Relaxed point defects in YNbO4 (C2/c)

Each is one defect in a periodic cell, named by the atoms that it adds and removes. Nearby atoms may have rearranged, and its site needn't be the most stable one. Unless it was free, the lattice is the bulk crystal's, which may come from another functional.

Mn in place of one Nb atom (MnNb9O40Y10, charge -2, atomic moments summing to 3.9 μB), loosely relaxed in HSE06:
60
Lattice="7.2411 5.4922 3.7761 7.2411 -5.4922 3.7761 3.2286 5.4922 -7.6013" pbc="T T T"
O 4.056 5.215 -6.489
O 5.743 3.211 -5.042
O 6.164 5.877 -4.969
Y 7.851 4.124 -4.768
Nb 4.241 4.276 -4.805
O 2.815 3.168 -4.364
O 7.546 2.269 -3.229
O 11.153 7.972 -3.16
O 11.442 5.284 -3.005
Nb 6.084 1.187 -2.867
Y 9.628 1.416 -2.876
Mn 9.789 6.65 -2.8
O 7.519 4.997 -2.714
O 4.629 2.297 -2.506
O 11.72 2.368 -2.537
O 8.284 7.693 -2.531
O 9.353 3.133 -1.314
O 6.299 0.336 -1.152
O 9.693 5.744 -1.061
Y 7.987 -1.509 -1.043
Y 4.383 4.077 -0.981
Y 11.414 4.114 -0.982
Nb 7.956 4.344 -0.989
Nb 15.032 4.295 -1.008
O 9.575 0.324 -0.851
O 2.475 0.372 -0.794
O 13.078 5.864 -0.817
O 13.566 3.197 -0.668
O 6.502 3.192 -0.612
O 4.139 2.321 0.583
O 11.241 2.294 0.559
O 11.661 -0.368 0.701
O 4.618 -0.347 0.738
O 15.219 5.115 0.731
O 8.027 5.146 0.808
Nb 2.676 1.22 0.927
Nb 9.81 1.153 0.887
Y 13.452 1.412 0.885
Y 9.732 6.885 0.9
O 7.926 -0.368 1.031
Y 6.264 1.393 0.959
O 11.41 5.139 1.085
O 8.381 2.289 1.259
O 5.992 3.189 2.432
O 13.108 3.177 2.426
O 9.476 -2.244 2.506
O 9.983 0.37 2.653
Nb 8.022 -1.062 2.836
Nb 11.675 4.31 2.798
O 6.253 0.288 2.922
Y 8.08 4.032 2.873
O 13.215 0.375 2.969
O 10.23 3.199 3.129
O 6.68 -2.324 3.172
O 14.894 2.298 4.359
Nb 13.469 1.149 4.708
Y 9.878 1.494 4.715
O 11.559 -0.35 4.879
O 12.052 2.324 5.038
O 13.643 0.344 6.469

Mn in place of one Nb atom (MnNb9O40Y10, charge -3, atomic moments summing to 4.8 μB), loosely relaxed in HSE06:
60
Lattice="7.2411 5.4922 3.7761 7.2411 -5.4922 3.7761 3.2286 5.4922 -7.6013" pbc="T T T"
O 4.085 5.197 -6.489
O 5.771 3.216 -5.007
O 6.194 5.901 -4.955
Nb 4.216 4.217 -4.833
Y 7.867 4.134 -4.743
O 2.762 3.127 -4.415
O 7.549 2.316 -3.204
O 4.387 5.078 -3.112
O 11.247 8 -3.114
O 11.72 5.079 -3.045
Nb 6.094 1.209 -2.878
Y 9.626 1.401 -2.879
Mn 9.625 6.82 -2.884
O 7.53 5.074 -2.714
O 11.703 2.319 -2.552
O 8.004 7.987 -2.624
O 4.626 2.308 -2.514
O 9.345 3.126 -1.333
O 6.271 0.362 -1.143
O 9.691 5.721 -1.064
Y 7.917 -1.477 -1.041
Y 4.392 4.069 -0.97
Y 11.387 4.133 -1.016
Nb 7.989 4.382 -1.01
O 9.569 0.303 -0.888
Nb 15.038 4.225 -0.935
O 2.513 0.363 -0.789
O 13.061 5.899 -0.808
O 13.487 3.217 -0.749
O 6.524 3.217 -0.602
O 11.213 2.278 0.521
O 4.16 2.311 0.584
O 15.162 5.194 0.729
O 4.629 -0.342 0.777
O 8.028 5.146 0.811
Nb 9.8 1.106 0.873
Nb 2.69 1.214 0.945
Y 13.375 1.46 0.896
Y 9.727 6.875 0.882
O 7.996 -0.35 1.034
Y 6.299 1.385 0.961
O 11.397 5.149 1.064
O 8.401 2.283 1.272
O 9.502 -2.278 2.449
O 6.018 3.125 2.49
O 13.022 3.201 2.476
O 10.079 0.388 2.637
Nb 11.633 4.374 2.809
Nb 8.04 -1.111 2.853
O 6.333 0.23 2.908
Y 8.105 4.016 2.885
O 13.19 0.388 2.981
O 10.24 3.204 3.146
O 6.68 -2.364 3.177
O 14.865 2.285 4.354
Nb 13.464 1.107 4.744
Y 9.89 1.462 4.722
O 11.634 -0.412 4.947
O 12.051 2.279 5.099
O 13.688 0.301 6.506

Mn in place of one Nb atom (MnNb9O40Y10, charge -4, atomic moments summing to 3.8 μB), loosely relaxed in HSE06:
60
Lattice="7.2411 5.4922 3.7761 7.2411 -5.4922 3.7761 3.2286 5.4922 -7.6013" pbc="T T T"
O 4.164 5.248 -6.565
O 5.837 3.201 -5.097
O 6.2 5.899 -4.927
Y 7.842 4.105 -4.751
Nb 4.21 4.234 -4.835
O 2.705 3.114 -4.333
O 7.566 2.302 -3.198
O 11.221 8.006 -3.139
O 11.673 5.106 -3.018
Nb 6.098 1.212 -2.887
Y 9.659 1.39 -2.885
Mn 9.625 6.808 -2.869
O 7.541 5.071 -2.713
O 7.993 7.96 -2.63
O 4.645 2.331 -2.529
O 11.717 2.338 -2.539
O 9.349 3.126 -1.349
O 6.265 0.374 -1.146
O 9.688 5.707 -1.053
Y 7.952 -1.502 -1.043
Y 4.369 4.075 -0.972
Y 11.387 4.131 -1.007
Nb 7.987 4.37 -1.011
O 9.561 0.306 -0.907
Nb 15.031 4.218 -0.932
O 2.568 0.373 -0.823
O 13.077 5.888 -0.812
O 13.482 3.216 -0.736
O 6.518 3.216 -0.604
O 11.198 2.292 0.521
O 4.151 2.295 0.584
O 11.558 -0.367 0.75
O 15.17 5.181 0.73
O 4.631 -0.347 0.78
O 8.019 5.135 0.808
Nb 9.818 1.07 0.875
Y 13.344 1.45 0.905
Y 9.737 6.902 0.87
O 7.998 -0.355 1.026
Nb 2.673 1.184 0.954
Y 6.299 1.385 0.957
O 11.426 5.164 1.048
O 8.408 2.268 1.26
O 9.487 -2.269 2.472
O 6.015 3.122 2.489
O 13.024 3.208 2.474
O 10.017 0.391 2.678
Nb 11.638 4.389 2.803
Nb 8.035 -1.085 2.861
O 6.329 0.235 2.897
Y 8.119 4.021 2.883
O 13.187 0.38 2.975
O 10.249 3.212 3.132
O 6.687 -2.356 3.19
O 14.855 2.274 4.365
Nb 13.467 1.09 4.74
Y 9.88 1.504 4.749
O 11.634 -0.422 4.947
O 12.071 2.269 5.085
O 13.687 0.294 6.505
